Relaxed structures from a DFT study of O at the asymmetric 52.2° grain boundary (3 -4 0)/(2 -11 10) (Σ75) in bcc Mo

They can include metastable forms and reference structures, such as a clean host or a free molecule. Learned potentials proposed many of the starting structures, and made any amorphous part.

A form of the boundary (Mo298O8), relaxed in r2SCAN:
306
Lattice="9.4523 0 0.0022 -3.1508 15.7539 -0.0071 3.2536 -0.7714 32.018" pbc="T T T"
Mo -1.575 7.877 0
Mo 1.572 7.879 -0.002
Mo 4.737 7.862 0.001
Mo 0.02 5.659 0.318
Mo 3.172 5.66 0.314
Mo 6.327 5.661 0.307
Mo 1.6 3.455 0.628
Mo 4.755 3.453 0.629
Mo 7.907 3.458 0.625
Mo 6.31 1.247 0.945
Mo 0.007 1.254 0.945
Mo 3.16 1.246 0.953
Mo -1.593 14.807 1.277
Mo 1.556 14.805 1.274
Mo 4.705 14.812 1.269
Mo -0.031 12.631 1.59
Mo 3.116 12.63 1.576
Mo 6.267 12.623 1.578
Mo -1.607 10.418 1.89
Mo 1.545 10.417 1.884
Mo 4.698 10.423 1.88
Mo -0.005 8.175 2.189
Mo 3.149 8.189 2.188
Mo 6.294 8.183 2.194
Mo 1.603 5.967 2.524
Mo 4.751 5.968 2.511
Mo 7.91 5.968 2.521
Mo 0.046 3.783 2.841
Mo 3.192 3.785 2.829
Mo 6.352 3.788 2.818
Mo 1.6 1.572 3.141
Mo 4.754 1.556 3.14
Mo 7.909 1.571 3.132
Mo -0.025 15.119 3.536
Mo 3.115 15.117 3.518
Mo 6.269 15.127 3.489
Mo -1.635 12.942 3.842
Mo 1.515 12.948 3.831
Mo 4.667 12.945 3.799
Mo -0.066 10.734 4.046
Mo 6.238 10.747 4.067
Mo 3.092 10.769 4.05
Mo 1.551 8.491 4.323
Mo 4.7 8.507 4.323
Mo 7.854 8.489 4.352
Mo 3.185 6.273 4.747
Mo 6.394 6.263 4.73
Mo 0.095 6.249 4.795
Mo 4.846 4.096 5.013
Mo 1.681 4.117 5.078
Mo 7.998 4.11 5.084
Mo 6.39 1.918 5.242
Mo 3.25 1.922 5.259
Mo 9.554 1.89 5.284
Mo 4.614 15.424 5.665
Mo -1.649 15.477 5.712
Mo 1.556 15.391 5.89
Mo 6.193 13.251 6.037
Mo -0.088 13.121 6.068
Mo 3.004 13.218 6.117
Mo 1.425 11.019 6.264
Mo 4.588 11.104 6.264
Mo 7.717 11.073 6.321
Mo -0.075 8.8 6.375
Mo 6.207 8.85 6.434
Mo 3.04 8.858 6.365
Mo 4.772 6.541 6.769
Mo 8.223 6.568 7.038
O -0.17 14.887 7.049
Mo 3.467 4.271 7.333
Mo 8.11 2.001 7.381
Mo 1.97 2.07 7.394
Mo 5.071 2.225 7.391
Mo 0.317 4.173 7.445
Mo 6.643 4.409 7.382
Mo 1.825 6.366 7.503
O 7.676 0.019 7.749
O 6.86 14.492 7.707
O 4.946 0.241 7.993
Mo 1.174 8.884 8.546
Mo 6.418 7.407 8.588
Mo 3.82 8.194 8.602
Mo 8.034 9.588 8.618
Mo 5.435 10.344 8.646
Mo 2.791 11.126 8.59
Mo 0.125 11.824 8.677
Mo 6.939 12.533 8.683
Mo 4.211 13.235 8.738
Mo 1.69 13.987 8.836
Mo -0.991 14.836 9.052
Mo 9.062 -0.159 9.218
Mo 6.422 0.536 9.376
Mo 3.643 1.22 9.516
Mo 0.934 2.054 9.668
Mo 7.823 2.857 9.746
Mo 5.179 3.48 9.804
Mo 2.55 4.228 9.822
Mo -0.007 5.044 9.936
Mo 6.858 5.632 10.233
Mo 4.202 6.31 10.235
Mo 1.624 7.122 10.4
Mo 8.51 7.889 10.55
Mo 5.872 8.672 10.743
Mo 3.25 9.395 10.776
Mo 0.641 10.145 10.82
Mo 7.461 10.875 10.886
Mo 4.821 11.629 10.926
Mo 2.186 12.344 10.997
Mo -0.445 13.086 11.05
Mo 6.376 13.805 11.193
Mo 3.751 14.537 11.278
Mo 1.118 15.241 11.425
Mo 1.62 0.218 11.575
Mo 8.422 0.968 11.721
Mo 5.79 1.693 11.789
Mo 3.146 2.42 11.906
Mo 0.537 3.175 12.026
Mo 7.366 3.893 12.14
Mo 4.722 4.61 12.222
Mo 2.109 5.352 12.33
Mo 8.964 6.101 12.464
Mo 6.331 6.828 12.594
Mo 3.721 7.565 12.684
Mo 1.127 8.322 12.797
Mo 7.974 9.07 12.903
Mo 5.342 9.821 13.006
Mo 2.72 10.555 13.085
Mo 0.092 11.287 13.167
Mo 6.919 12.026 13.257
Mo 4.282 12.755 13.342
Mo 1.651 13.486 13.432
Mo -0.98 14.216 13.55
Mo 5.831 14.94 13.666
Mo 6.346 -0.085 13.782
Mo 3.717 0.651 13.894
Mo 1.086 1.382 14.019
Mo 7.904 2.11 14.117
Mo 5.272 2.843 14.219
Mo 2.649 3.578 14.33
Mo 9.478 4.316 14.442
Mo 6.853 5.05 14.552
Mo 4.229 5.789 14.648
Mo 1.617 6.531 14.76
Mo 8.454 7.274 14.859
Mo 5.835 8.02 14.972
Mo 3.218 8.757 15.075
Mo 0.6 9.503 15.175
Mo 7.433 10.244 15.284
Mo 4.809 10.981 15.379
Mo 2.185 11.71 15.474
Mo -0.444 12.446 15.579
Mo 6.374 13.176 15.683
Mo 3.746 13.905 15.789
Mo 1.113 14.631 15.896
Mo -1.52 15.362 16.001
Mo 8.449 0.338 16.121
Mo 5.817 1.064 16.228
Mo 3.188 1.794 16.334
Mo 10.007 2.523 16.437
Mo 7.378 3.259 16.543
Mo 4.753 3.989 16.638
Mo 2.129 4.725 16.733
Mo 8.962 5.467 16.842
Mo 6.345 6.213 16.942
Mo 3.728 6.95 17.045
Mo 1.108 7.696 17.158
Mo 7.946 8.439 17.257
Mo 5.333 9.181 17.369
Mo 2.709 9.92 17.465
Mo 0.085 10.654 17.575
Mo 6.913 11.392 17.687
Mo 4.291 12.127 17.798
Mo 1.659 12.86 17.9
Mo -0.976 13.587 17.996
Mo 5.845 14.319 18.123
Mo 3.216 15.054 18.235
Mo 3.731 0.03 18.351
Mo 10.542 0.753 18.467
Mo 7.912 1.483 18.585
Mo 5.281 2.215 18.675
Mo 2.643 2.944 18.76
Mo 9.471 3.682 18.85
Mo 6.843 4.414 18.932
Mo 4.221 5.148 19.011
Mo 1.589 5.899 19.114
Mo 8.436 6.647 19.22
Mo 5.841 7.404 19.333
Mo 3.232 8.142 19.423
Mo 0.598 8.869 19.553
Mo 7.453 9.618 19.687
Mo 4.84 10.36 19.795
Mo 2.197 11.076 19.877
Mo 9.025 11.795 19.991
Mo 6.416 12.55 20.111
Mo 3.772 13.277 20.228
Mo 1.141 14.002 20.296
Mo 7.942 14.752 20.442
Mo 8.445 -0.271 20.592
Mo 5.812 0.433 20.739
Mo 3.187 1.165 20.824
Mo 10.008 1.883 20.967
Mo 7.376 2.626 21.02
Mo 4.742 3.341 21.091
Mo 2.102 4.095 21.131
Mo 8.922 4.825 21.197
Mo 6.312 5.575 21.241
Mo 3.69 6.298 21.274
Mo 1.053 7.081 21.467
Mo 7.938 7.847 21.617
Mo 5.361 8.66 21.782
Mo 2.705 9.337 21.784
Mo 9.57 9.925 22.081
Mo 7.012 10.742 22.195
Mo 4.384 11.489 22.212
Mo 1.739 12.113 22.271
Mo 8.628 12.916 22.349
Mo 5.919 13.75 22.501
Mo 3.14 14.434 22.641
Mo 0.501 15.129 22.799
Mo 10.553 0.134 22.965
Mo 7.872 0.982 23.181
Mo 5.351 1.735 23.279
Mo 2.624 2.436 23.334
Mo 9.438 3.146 23.34
Mo 6.772 3.844 23.427
Mo 4.127 4.626 23.371
Mo 1.528 5.382 23.399
Mo 5.742 6.775 23.415
Mo 3.145 7.562 23.429
Mo 8.389 6.086 23.471
O 4.617 14.728 24.024
O 2.702 0.478 24.31
O 1.887 14.951 24.267
Mo 7.737 8.604 24.514
Mo 2.919 10.561 24.635
Mo 9.246 10.797 24.572
Mo 4.491 12.745 24.626
Mo 7.593 12.9 24.623
Mo 1.453 12.969 24.636
Mo 6.095 10.699 24.684
O 9.733 0.082 24.968
Mo 1.34 8.402 24.979
Mo 4.791 8.428 25.248
Mo 3.356 6.12 25.583
Mo 9.637 6.169 25.642
Mo 1.845 3.896 25.696
Mo 6.522 6.112 25.652
Mo 4.974 3.865 25.753
Mo 8.138 3.95 25.753
Mo 6.559 1.752 25.9
Mo 9.651 1.849 25.949
Mo 3.369 1.719 25.98
Mo 8.007 -0.422 26.127
Mo 11.212 -0.507 26.305
Mo 4.948 -0.455 26.352
Mo 0.009 13.079 26.733
Mo 6.312 13.047 26.758
Mo 3.172 13.051 26.775
Mo 1.564 10.86 26.933
Mo 7.882 10.853 26.939
Mo 4.717 10.873 27.004
Mo 9.468 8.72 27.222
Mo 3.168 8.707 27.287
Mo 6.377 8.696 27.269
Mo 1.708 6.481 27.665
Mo 4.862 6.463 27.694
Mo 8.012 6.479 27.694
Mo 3.325 4.223 27.95
Mo 6.471 4.201 27.967
Mo 9.628 4.236 27.971
Mo 4.896 2.025 28.218
Mo 8.047 2.021 28.186
Mo 11.197 2.027 28.175
Mo 3.293 -0.157 28.528
Mo 6.447 -0.147 28.499
Mo 9.588 -0.15 28.481
Mo 1.654 13.398 28.885
Mo 4.809 13.413 28.877
Mo 7.963 13.397 28.876
Mo 3.21 11.182 29.199
Mo 6.371 11.185 29.188
Mo 9.516 11.187 29.176
Mo 1.653 9.002 29.496
Mo 4.811 9.002 29.506
Mo 7.959 9.003 29.493
Mo 3.268 6.787 29.823
Mo 6.413 6.781 29.829
Mo 9.568 6.795 29.828
Mo 4.865 4.547 30.137
Mo 8.017 4.553 30.133
Mo 11.17 4.552 30.127
Mo 3.295 2.346 30.439
Mo 6.447 2.339 30.44
Mo 9.593 2.339 30.427
Mo 4.858 0.158 30.748
Mo 8.006 0.164 30.743
Mo 11.155 0.163 30.74
Mo 3.252 13.723 31.072
Mo 6.403 13.724 31.064
Mo 9.555 13.716 31.072
Mo 1.655 11.511 31.392
Mo 4.807 11.517 31.388
Mo 7.962 11.515 31.389
Mo 3.236 9.308 31.71
Mo 6.39 9.31 31.703
Mo 9.542 9.311 31.699

A form of the boundary (Mo292O8), relaxed in r2SCAN:
300
Lattice="9.4523 0 0.0013 -3.1508 15.7539 0.0065 3.5116 0.2521 31.4126" pbc="T T T"
Mo 4.726 7.878 0.007
Mo 0.026 5.687 0.286
Mo 3.177 5.694 0.29
Mo 6.326 5.69 0.293
Mo 1.609 3.484 0.594
Mo 4.759 3.492 0.598
Mo 7.908 3.487 0.597
Mo 0.011 1.262 0.912
Mo 3.159 1.259 0.915
Mo 6.313 1.262 0.918
Mo -1.602 14.798 1.264
Mo 1.554 14.797 1.268
Mo 4.702 14.803 1.269
Mo -0.044 12.594 1.603
Mo 3.106 12.598 1.599
Mo 6.255 12.596 1.605
Mo -1.608 10.378 1.93
Mo 1.539 10.373 1.919
Mo 4.694 10.382 1.934
Mo 0.009 8.176 2.233
Mo 6.306 8.179 2.242
Mo 3.164 8.181 2.254
Mo 1.62 6.005 2.523
Mo 4.768 6.015 2.543
Mo 7.917 6.01 2.518
Mo 0.056 3.815 2.778
Mo 3.204 3.817 2.783
Mo 6.353 3.821 2.778
Mo 1.589 1.555 3.082
Mo 4.753 1.57 3.061
Mo 7.901 1.56 3.08
Mo -0.06 15.108 3.465
Mo 3.094 15.101 3.487
Mo 6.234 15.107 3.484
Mo -1.656 12.946 3.794
Mo 1.488 12.927 3.804
Mo 4.638 12.972 3.807
Mo -0.058 10.711 4.113
Mo 3.066 10.734 4.092
Mo 6.226 10.71 4.095
Mo 1.611 8.472 4.486
Mo 7.886 8.491 4.493
Mo 4.742 8.481 4.551
Mo 0.1 6.258 4.758
Mo 3.242 6.277 4.83
Mo 6.373 6.297 4.795
Mo 7.991 4.091 4.948
Mo 1.694 4.086 4.984
Mo 4.839 4.097 4.98
Mo 3.25 1.883 5.13
Mo 6.387 1.889 5.139
Mo 9.522 1.887 5.159
Mo 1.384 15.428 5.692
Mo -1.815 15.374 5.799
Mo 4.504 15.406 5.932
Mo -0.219 13.343 6.06
Mo 2.882 13.3 6.091
Mo 6.032 13.266 6.071
Mo 4.523 11.065 6.174
Mo 7.715 11.126 6.207
Mo 1.412 11.012 6.283
Mo 0.085 8.747 6.582
Mo 3.158 8.92 6.645
Mo 6.372 8.816 6.707
Mo 8.105 6.444 6.917
Mo 4.928 6.439 7.144
Mo 1.797 6.482 7.064
Mo 1.847 1.877 7.178
Mo 5.059 1.922 7.229
Mo 3.398 4.169 7.214
Mo 0.29 4.3 7.216
Mo 6.535 4.294 7.163
Mo 8.189 2.118 7.274
O 3.058 7.663 8.272
Mo 8.343 10.226 8.413
Mo 5.647 10.993 8.404
Mo 2.984 11.642 8.436
Mo 0.384 12.397 8.436
Mo 7.219 13.152 8.448
Mo 4.509 13.85 8.523
Mo 1.88 14.649 8.537
O 5.784 7.701 8.626
Mo -0.753 15.354 8.682
O 8.348 7.062 8.81
Mo 9.202 0.25 8.857
O 0.522 9.016 8.928
Mo 6.509 0.966 9.147
Mo 3.727 1.829 9.339
Mo 1.095 2.638 9.406
Mo 7.938 3.346 9.504
Mo 5.273 4.032 9.492
Mo 2.661 4.808 9.643
Mo 0.079 5.554 9.663
Mo 6.82 6.164 9.748
Mo 4.294 6.986 9.945
Mo 1.795 7.707 10.011
Mo 6.027 9.145 10.213
Mo 8.603 8.383 10.33
Mo 3.472 9.963 10.389
Mo 0.877 10.598 10.435
Mo 7.633 11.395 10.626
Mo 5.017 12.145 10.671
Mo 2.366 12.871 10.724
Mo -0.248 13.593 10.801
Mo 6.557 14.335 10.895
Mo 3.908 15.029 11.029
Mo 1.251 15.765 11.168
Mo 1.744 0.738 11.283
Mo 8.563 1.474 11.4
Mo 5.914 2.22 11.533
Mo 3.273 2.975 11.651
Mo 0.647 3.705 11.748
Mo 7.466 4.426 11.83
Mo 4.84 5.166 11.932
Mo 2.225 5.909 12.033
Mo 9.075 6.619 12.174
Mo 6.439 7.357 12.251
Mo 3.854 8.105 12.328
Mo 1.257 8.852 12.462
Mo 8.079 9.598 12.593
Mo 5.481 10.326 12.666
Mo 2.864 11.065 12.742
Mo 0.248 11.811 12.853
Mo 7.069 12.554 12.959
Mo 4.435 13.274 13.053
Mo 1.802 14.001 13.153
Mo -0.84 14.735 13.257
Mo 5.967 15.467 13.37
Mo 6.485 0.442 13.491
Mo 3.841 1.174 13.603
Mo 1.201 1.905 13.716
Mo 8.018 2.646 13.831
Mo 5.392 3.375 13.938
Mo 2.768 4.112 14.046
Mo 9.593 4.846 14.153
Mo 6.964 5.587 14.239
Mo 4.347 6.322 14.343
Mo 1.747 7.063 14.446
Mo 8.579 7.802 14.559
Mo 5.958 8.535 14.658
Mo 3.351 9.278 14.766
Mo 0.742 10.019 14.862
Mo 7.566 10.756 14.97
Mo 4.939 11.491 15.057
Mo 2.319 12.228 15.164
Mo -0.305 12.957 15.274
Mo 6.518 13.693 15.38
Mo 3.883 14.424 15.486
Mo 1.242 15.154 15.593
Mo 1.758 0.133 15.706
Mo 8.575 0.865 15.819
Mo 5.935 1.596 15.926
Mo 3.299 2.327 16.032
Mo 10.122 3.063 16.138
Mo 7.499 3.792 16.248
Mo 4.879 4.529 16.355
Mo 2.251 5.263 16.442
Mo 9.075 6.001 16.55
Mo 6.466 6.742 16.646
Mo 3.859 7.484 16.754
Mo 1.238 8.218 16.853
Mo 8.071 8.956 16.967
Mo 5.47 9.698 17.069
Mo 2.854 10.433 17.173
Mo 0.224 11.174 17.259
Mo 7.05 11.908 17.366
Mo 4.425 12.644 17.474
Mo 1.799 13.374 17.581
Mo 8.616 14.114 17.696
Mo 5.976 14.846 17.809
Mo 3.332 15.578 17.921
Mo 3.85 0.552 18.042
Mo 10.657 1.285 18.155
Mo 8.016 2.018 18.259
Mo 5.383 2.745 18.359
Mo 2.749 3.465 18.453
Mo 9.569 4.209 18.559
Mo 6.954 4.954 18.67
Mo 4.336 5.694 18.746
Mo 1.738 6.422 18.819
Mo 8.561 7.168 18.95
Mo 5.963 7.915 19.084
Mo 3.379 8.663 19.161
Mo 0.742 9.4 19.238
Mo 7.593 10.111 19.379
Mo 4.978 10.854 19.48
Mo 2.351 11.594 19.582
Mo 9.17 12.315 19.664
Mo 6.545 13.044 19.761
Mo 3.903 13.8 19.879
Mo 1.254 14.545 20.012
Mo 8.073 15.282 20.129
Mo 8.567 0.255 20.245
Mo 5.909 0.99 20.383
Mo 3.261 1.685 20.517
Mo 10.066 2.426 20.611
Mo 7.451 3.148 20.688
Mo 4.8 3.874 20.741
Mo 2.184 4.625 20.786
Mo 8.94 5.422 20.977
Mo 6.346 6.056 21.023
Mo 1.215 7.637 21.082
Mo 3.791 6.874 21.199
Mo 8.022 8.313 21.402
Mo 5.524 9.034 21.468
Mo 2.997 9.856 21.664
Mo 9.738 10.466 21.749
Mo 7.156 11.211 21.769
Mo 4.544 11.988 21.92
Mo 1.879 12.674 21.908
Mo 8.722 13.381 22.006
Mo 6.091 14.19 22.073
Mo 3.309 15.054 22.265
O 9.295 7.003 22.484
O 1.469 8.957 22.603
Mo 0.615 15.77 22.555
Mo 10.57 0.666 22.73
O 4.034 8.319 22.786
Mo 7.937 1.371 22.875
Mo 5.308 2.17 22.889
Mo 2.598 2.868 22.964
Mo 9.433 3.623 22.977
Mo 6.834 4.377 22.976
Mo 4.17 5.027 23.009
Mo 1.474 5.794 22.999
O 6.759 8.356 23.14
Mo 1.628 13.902 24.138
Mo 3.283 11.726 24.249
Mo 9.527 11.719 24.196
Mo 6.419 11.851 24.198
Mo 4.759 14.097 24.183
Mo 7.97 14.143 24.234
Mo 8.02 9.538 24.348
Mo 4.889 9.58 24.268
Mo 1.712 9.576 24.495
Mo 3.445 7.204 24.705
Mo 6.659 7.1 24.767
Mo 9.733 7.272 24.83
Mo 8.406 5.007 25.129
Mo 2.102 4.894 25.205
Mo 5.294 4.954 25.238
Mo 6.935 2.719 25.321
Mo 3.786 2.754 25.341
Mo 10.036 2.677 25.352
Mo 5.314 0.614 25.48
Mo 11.632 0.646 25.613
Mo 8.433 0.592 25.72
Mo 0.295 14.133 26.253
Mo 3.43 14.131 26.273
Mo 6.568 14.137 26.282
Mo 4.978 11.923 26.432
Mo 8.124 11.934 26.428
Mo 1.827 11.928 26.464
Mo 3.445 9.723 26.617
Mo 6.575 9.743 26.582
Mo 9.717 9.761 26.654
Mo 1.931 7.529 26.919
Mo 5.075 7.539 26.861
Mo 8.207 7.548 26.926
Mo 3.591 5.309 27.317
Mo 6.751 5.286 27.32
Mo 9.876 5.309 27.299
Mo 5.179 3.048 27.605
Mo 8.329 3.093 27.608
Mo 11.474 3.074 27.618
Mo 3.583 0.913 27.928
Mo 6.723 0.919 27.925
Mo 9.877 0.911 27.947
Mo 1.917 14.46 28.332
Mo 8.228 14.465 28.33
Mo 5.064 14.45 28.351
Mo 3.464 12.198 28.634
Mo 6.613 12.203 28.629
Mo 9.761 12.205 28.634
Mo 1.9 10.009 28.894
Mo 5.049 10.005 28.869
Mo 8.198 10.015 28.889
Mo 3.511 7.84 29.17
Mo 6.654 7.839 29.158
Mo 9.808 7.844 29.179
Mo 5.124 5.638 29.478
Mo 8.278 5.647 29.493
Mo 11.425 5.642 29.482
Mo 3.562 3.424 29.807
Mo 6.712 3.421 29.813
Mo 9.861 3.425 29.809
Mo 5.115 1.216 30.143
Mo 8.263 1.223 30.144
Mo 11.419 1.222 30.148
Mo 3.504 14.758 30.494
Mo 6.659 14.76 30.497
Mo 9.807 14.757 30.5
Mo 1.909 12.532 30.815
Mo 5.059 12.527 30.814
Mo 8.209 12.536 30.818
Mo 3.491 10.329 31.119
Mo 6.64 10.325 31.122
Mo 9.792 10.333 31.126
Mo 1.936 8.129 31.413
Mo 5.091 8.142 31.405
